Relaxed structures: Fm-3m Ca(111) on P-3m1 CaZn2P2(0001)

1 cell of Ca(111) on 1 of CaZn2P2(0001), with [1-10] along [11-20]; the film is strained by +1.9% and +1.9% in the plane and −0.5% along its normal. The learned potential PET-MAD placed the film on the substrate, for up to three pairs of terminations. DFT then relaxed up to 6 Å on each side of the interface, with the rest of the substrate held and the rest of the film rigid, and the same atoms of each slab alone.

The interface (Ca8P8Zn8), relaxed in r2SCAN+rVV10:
24
Lattice="4.0037 0 0 -2.0019 3.4673 0 0 0 50.4" pbc="T T F"
Zn 2 1.157 7.069
P -0.003 2.312 7.425
Ca 4.003 0 9.338
P 2.002 1.155 11.108
Zn 0 2.312 11.805
Zn 2.002 1.156 13.613
P 0 2.312 14.317
Ca 0 0 16.104
P 2.002 1.156 17.89
Zn 0 2.312 18.595
Zn 2.002 1.156 20.403
P 0 2.312 21.107
Ca 0 0 22.894
P 2.002 1.156 24.68
Zn 0 2.312 25.385
Zn 2.002 1.156 27.193
P 0 2.311 27.892
Ca 4.003 0 29.662
P 2.002 1.155 31.535
Zn -0.001 2.311 32.15
Ca -2.001 3.466 33.98
Ca 0 2.31 37.149
Ca 1.998 1.156 40.315
Ca 3.996 0.01 43.434

The strained slab of Fm-3m Ca(111) alone (Ca4), relaxed in r2SCAN+rVV10:
4
Lattice="4.0037 0 0 -2.0019 3.4673 0 0 0 22.4" pbc="T T F"
Ca 2.002 3.459 6.506
Ca -0.007 2.308 9.603
Ca 1.996 1.156 12.775
Ca 3.995 0.01 15.894
